Relaxed surfaces of EuYSi4N7 (P63mc)

Miller indices refer to the conventional cell with roughly a = 6.0 Å, c = 9.9 Å. A slab's termination, or an adsorbate's site, needn't be the most stable one. Unless it was free, the lattice is the bulk crystal's, which may come from another functional.

A (0001) slab (4 Eu, 28 N, 16 Si and 4 Y atoms, net moment 28 μB), relaxed in r2SCAN with the first 26 atoms held:
52
Lattice="6.0092 0 0 -3.0046 5.2041 0 0 0 34.3324" pbc="T T F"
Si 0 0 12.634
N 1.377 0.795 13.228
N 4.632 0.795 13.228
Eu 0 3.469 13.192
N 3.005 3.614 13.228
Si 1.565 0.903 14.922
Si 4.444 0.903 14.922
Si 3.005 3.397 14.922
N 3.005 0.118 15.424
N 1.605 2.543 15.424
N 4.404 2.543 15.424
N 0 0 15.67
Y 0 3.469 16.794
Si 0 0 17.539
N 0 1.59 18.133
Eu 3.005 1.735 18.096
N -1.628 4.409 18.133
N 1.628 4.409 18.133
Si 0 1.807 19.826
Si -1.44 4.301 19.826
Si 1.44 4.301 19.826
N -1.4 2.661 20.328
N 1.4 2.661 20.328
N 0 5.086 20.328
N 0 0 20.574
Y 3.005 1.735 21.698
Si 0 0 8.098
N -0.463 1.563 8.341
N 1.882 4.022 8.341
N -1.419 4.823 8.341
Eu 3.005 1.735 8.421
Si -0.125 1.827 9.994
Si 1.485 4.182 9.994
Si -1.359 4.399 9.994
N 1.334 2.552 10.527
N -1.461 2.773 10.527
N 0.128 5.083 10.527
N 0 0 10.785
Y 3.005 1.735 11.894
Si 0 0 22.464
Eu 0 3.469 22.924
N 1.452 0.695 23.028
N 4.682 0.91 23.028
N 2.88 3.599 23.028
Si 1.527 0.844 24.752
Si 4.514 0.9 24.752
Si 2.972 3.459 24.752
N 3.037 0.093 25.241
N 1.567 2.527 25.241
N 4.41 2.584 25.241
N 0 0 25.346
Y 0 3.469 26.421

A (11-20) slab (8 Eu, 56 N, 32 Si and 8 Y atoms, net moment 56 μB), relaxed in r2SCAN with the first 40 atoms held:
104
Lattice="9.8085 0 0 0 10.4082 0 0 0 27.7293" pbc="T T F"
N 2.457 0 12.362
Si 4.326 0 12.362
N 7.361 0 12.362
Si 9.23 0 12.362
N 0.016 1.59 12.362
Si 1.71 1.807 12.362
Eu 4.884 3.469 12.362
Y 8.486 3.469 12.362
N 2.212 5.086 12.362
N 7.116 5.322 12.362
Y 3.581 6.939 12.362
Eu 9.788 6.939 12.362
Si 6.614 8.601 12.362
N 4.92 8.818 12.362
N 4.92 0.795 13.739
N 0.016 9.613 13.739
N 2.212 2.661 13.762
Si 1.71 4.301 13.802
Si 6.614 6.108 13.802
N 7.116 7.747 13.762
Si 6.614 0.903 13.927
Si 1.71 9.505 13.927
N 7.116 2.543 13.967
N 0.016 4.409 13.99
N 4.92 5.999 13.99
N 2.212 7.865 13.967
N 7.116 0.118 15.367
Y 3.581 1.735 15.367
Eu 9.788 1.735 15.367
Si 6.614 3.397 15.367
N 4.92 3.614 15.367
N 2.457 5.204 15.367
Si 4.326 5.204 15.367
N 7.361 5.204 15.367
Si 9.23 5.204 15.367
N 0.016 6.794 15.367
Si 1.71 7.011 15.367
Eu 4.884 8.673 15.367
Y 8.486 8.673 15.367
N 2.212 10.29 15.367
N 5.039 0.617 7.848
N 0.134 9.791 7.848
N 7.389 2.566 8.128
N 2.485 7.842 8.128
Si 6.557 1.106 8.185
Si 1.653 9.302 8.185
Y 3.707 1.703 9.224
Y 8.612 8.705 9.224
Eu 9.579 1.508 9.34
N 4.993 3.713 9.313
N 0.089 6.696 9.313
Eu 4.675 8.9 9.34
Si 6.73 3.476 9.393
Si 1.826 6.933 9.393
N 7.265 0.135 9.452
N 2.361 10.273 9.452
N 7.448 5.128 9.613
N 2.544 5.28 9.613
Si 4.228 5.117 9.657
Si 9.132 5.291 9.657
N 0.116 4.151 10.547
N 5.02 6.257 10.547
Si 6.624 0.898 10.856
N 7.008 2.561 10.867
Si 1.808 4.253 10.886
Si 6.712 6.156 10.886
N 2.104 7.847 10.867
Si 1.719 9.51 10.856
N 4.905 0.768 10.956
N 2.346 2.627 10.972
N 7.251 7.781 10.972
N 0.001 9.64 10.956
Si 6.712 0.951 16.843
N 7.251 2.577 16.758
N 0.001 4.436 16.773
N 4.905 5.972 16.773
N 2.346 7.831 16.758
Si 1.808 9.457 16.843
N 2.104 2.643 16.862
Si 1.719 4.306 16.873
Si 6.624 6.102 16.873
N 7.008 7.765 16.862
N 5.02 1.053 17.183
N 0.116 9.355 17.183
N 2.544 0.076 18.117
Si 9.132 0.087 18.072
Si 4.228 10.321 18.072
N 7.448 10.332 18.117
Si 1.826 1.728 18.336
N 2.361 5.069 18.277
N 7.265 5.339 18.277
Si 6.73 8.68 18.336
N 0.089 1.492 18.416
Eu 4.675 3.696 18.389
Eu 9.579 6.712 18.389
N 4.993 8.917 18.416
Y 8.612 3.501 18.505
Y 3.707 6.907 18.505
Si 1.653 4.098 19.544
Si 6.557 6.31 19.544
N 2.485 2.638 19.602
N 7.389 7.77 19.602
N 0.134 4.587 19.881
N 5.039 5.821 19.881

A (10-12) slab (6 Eu, 42 N, 24 Si and 6 Y atoms, net moment 40 μB), relaxed in r2SCAN with the first 26 atoms held:
78
Lattice="6.0092 0 0 0 14.3016 0 0 0 25.6667" pbc="T T F"
Eu 3.005 11.339 11.299
Si 0 6.584 11.418
N 0 11.258 11.425
N 1.628 3.529 11.97
N 4.381 3.529 11.97
Si 3.005 2.543 12.083
Si 0 9.694 12.083
N 1.4 13.544 12.288
N 4.609 13.544 12.288
N 1.4 6.307 12.369
N 4.609 6.307 12.369
Si 0 12.578 12.509
Y 3.005 7.921 12.731
Si 1.44 4.77 13.128
Si 4.569 4.77 13.128
N 1.377 9.523 13.061
N 4.632 9.523 13.061
N 3.005 1.794 13.606
Eu 0 1.663 13.679
Y 3.005 13.809 13.92
N 0 4.542 14.032
N 3.005 11.521 14.194
N 3.005 4.625 14.292
N 0 11.776 14.292
Si 1.565 10.605 14.368
Si 4.444 10.605 14.368
N 3.005 0.682 7.562
Eu 0 1.19 8.005
Si 3.005 10.969 8.206
Si 3.005 2.217 8.313
N 1.494 7.317 8.469
N 4.515 7.317 8.469
Si 3.005 13.62 8.537
N 1.568 3.003 8.591
N 4.442 3.003 8.591
Si 0 6.704 8.751
N 1.604 10.225 8.784
N 4.406 10.225 8.784
Y 0 11.789 9.233
Eu 3.005 5.22 9.358
Si 1.621 8.643 9.503
Si 4.388 8.643 9.503
N 1.585 13.451 9.467
N 4.424 13.451 9.467
N 0 5.613 10.013
Y 0 3.362 10.253
N 3.005 8.617 10.509
N 0 1.076 10.711
N 0 8.458 10.721
Si 1.487 0.203 10.858
Si 4.522 0.203 10.858
N 3.005 1.157 10.937
Eu 0 7.356 14.542
Si 3.005 2.83 14.921
N 3.005 7.393 14.975
Si 3.005 5.815 15.646
N 1.401 14.036 15.665
N 4.608 14.036 15.665
N 1.597 2.58 15.758
N 4.412 2.58 15.758
Si 0 13.076 15.848
N 1.579 9.673 15.852
N 4.43 9.673 15.852
Si 3.005 8.754 16.016
Y 0 3.796 16.561
N 1.567 5.729 16.646
N 4.442 5.729 16.646
Si 1.489 1.168 16.778
Si 4.52 1.168 16.778
Eu 3.005 12.883 17.189
N 0 12.142 17.254
Y 0 10.097 17.366
N 3.005 0.84 17.573
N 0 1.498 17.56
Si 1.483 7.048 17.614
Si 4.526 7.048 17.614
N 3.005 7.96 17.733
N 0 7.673 18.153

A (10-13) slab (8 Eu, 56 N, 32 Si and 8 Y atoms, net moment 52 μB), relaxed in r2SCAN with the first 41 atoms held:
104
Lattice="6.0092 0 0 3.0046 18.4377 0 0 0 26.3238" pbc="T T F"
Eu 3.005 18.098 11.63
Si 1.565 2.753 11.73
Si 4.444 2.753 11.73
N 3.005 3.685 11.738
N 4.609 12.954 11.706
N 7.409 12.954 11.706
N 6.009 17.995 11.738
N 6.009 3.916 11.883
Y 3.005 5.983 11.912
N 3.005 8.287 12.045
Eu 6.009 8.145 12.092
Si 6.009 16.332 12.081
Si 4.569 11.299 12.153
Si 7.449 11.299 12.153
Y 3.005 14.467 12.373
N 1.605 1.632 13.027
N 4.404 1.632 13.027
N 6.009 10.901 12.996
N 4.632 15.975 13.007
N 7.386 15.975 13.007
Si 3.005 0.642 13.057
N 3.005 10.932 13.267
Si 6.009 4.91 13.465
N 1.377 5.899 13.545
N 4.632 5.899 13.545
Si 3.005 9.004 13.595
Eu 6.009 13.691 14.399
N 1.605 8.548 14.475
N 4.404 8.548 14.475
N 3.005 13.588 14.507
Si 4.444 16.785 14.499
Si 7.574 16.785 14.499
N 3.005 17.716 14.506
Y 6.009 1.576 14.68
N 6.009 17.947 14.651
N 6.009 3.88 14.814
Si 3.005 11.926 14.849
Eu 3.005 3.738 14.86
Si 1.565 6.892 14.922
Si 4.444 6.892 14.922
Y 6.009 10.061 15.142
N 5.98 1.175 7.933
N 4.526 14.538 8.091
N 7.491 14.522 8.092
Si 6.005 13.867 8.219
Si 2.987 18.071 8.445
N 6.04 8.011 8.802
N 5.787 3.929 8.91
Si 1.585 7.158 8.925
N 7.591 17.307 8.947
Si 4.484 7.19 8.977
N 4.395 17.322 8.969
Eu 3.173 4.104 9.057
Si 5.984 2.27 9.229
Y 6.014 10.246 9.245
N 3.023 8.238 9.258
N 5.999 12.535 9.26
Si 4.413 15.672 9.34
Si 7.594 15.664 9.336
Eu 3.006 12.843 9.356
Y 2.999 0.429 9.576
N 1.451 5.928 10.134
N 1.416 2.016 10.196
Si 6.013 4.994 10.182
N 2.999 15.288 10.234
N 4.621 1.894 10.273
N 4.65 6.049 10.255
N 6.007 15.294 10.489
Si 3.009 9.268 10.677
N 4.403 10.293 10.738
N 7.628 10.3 10.732
Si 6.008 13.387 10.844
N 4.484 11.704 15.628
N 3.004 6.392 15.716
N 7.586 11.655 15.702
N 4.43 15.629 15.772
N 7.624 15.677 15.815
Si 3.016 14.614 15.875
N 5.999 6.541 15.963
N 1.718 1.558 16.256
Si 6.013 4.711 16.34
Si 2.996 0.41 16.385
N 4.458 1.302 16.434
N 4.584 4.13 17.117
N 1.457 4.229 17.109
Si 4.507 12.456 17.218
N 6.006 13.366 17.214
N 6.259 9.23 17.286
Si 7.523 12.477 17.263
N 3.015 13.53 17.272
Y 6.019 15.605 17.353
Si 4.713 2.526 17.634
Si 1.426 2.623 17.592
N 5.663 17.758 17.605
Eu 3.253 18.165 17.553
Si 5.99 7.603 17.764
Y 3.041 5.8 17.973
Eu 2.867 9.221 18.058
Si 6.028 10.565 18.264
N 4.444 7.445 18.362
N 4.503 11.194 18.378
N 6.111 2.012 18.461
N 1.456 7.245 18.475
N 7.478 11.328 18.525
